Crystal record: Ca2Pd3As (R-3m)

This crystal was derived from Mg2Ni3As (R-3m; itself a constructed crystal) by replacing Mg by Ca, then replacing Ni by Pd.

r2SCAN: meta-GGA DFT (VASP), gave the structure
PBEsol: plane-wave DFT (Quantum ESPRESSO), relaxed for itself
RPA@r2SCAN: random-phase approximation (VASP), at the r2SCAN geometry
PET-OMat-S: machine-learned potential, relaxed for itself

Computing times, on virtual CPUs of a shared Intel Xeon server
Method | k-points | One run
r2SCAN (VASP) | 9×9×9 | not given
r2SCAN (GPAW) | 9×9×9 | 4.5 min on 8 CPUs
PBEsol (Quantum ESPRESSO) | 9×9×9 | not given
MS2 (VASP) | 9×9×9 | not given
TM (VASP) | 9×9×9 | not given
HSE06 (VASP) | 8×8×8 | not given
RPA@r2SCAN (VASP) | n/a | not given
PET-OMat-S | n/a | under 1 s on 1 CPU
One run is the wall time to compute the 6-atom cell from scratch, at fixed geometry with those k-points, plus any analysis of its bands, orbitals and charges, which differs between methods. HSE06 (VASP) takes its exact exchange from every second k-point along each axis. The RPA's time for a cell covers about twenty starts of its program, on the primitive cell and several k-meshes, which count as one run.

The RPA's numerical error is about 5 meV per atom in a crystal with a clear gap and 15 in one without, or at times three times that, so it doesn't resolve smaller differences. The density of states is a broadened average over interpolated bands, and can be 20% or more from the value at the Fermi level itself.

Trigonal, R-3m (No. 166, hexagonal axes), with a = 5.563 Å, c = 12.654 Å
Ca 6c (0, 0, 0.3733)
Pd 9d (0, 1/2, 1/2)
As 3a (0, 0, 0)

Property | r2SCAN | PBEsol | RPA@r2SCAN | PET-OMat-S
Formation energy (eV/atom) | −0.817 | −0.787 | −0.777 | −0.774
Volume per atom (Å³) | 18.84 | 18.32 | n/a | 19.31
Bulk modulus (GPa) | n/a | n/a | n/a | 82
Density of states at E_F (states/eV per atom) | 0.42 | 0.44 | n/a | n/a

It has no band gap in r2SCAN. It has none in HSE06 either.

At 0 K, PET-OMat-S finds no imaginary vibration in a supercell of 48 atoms.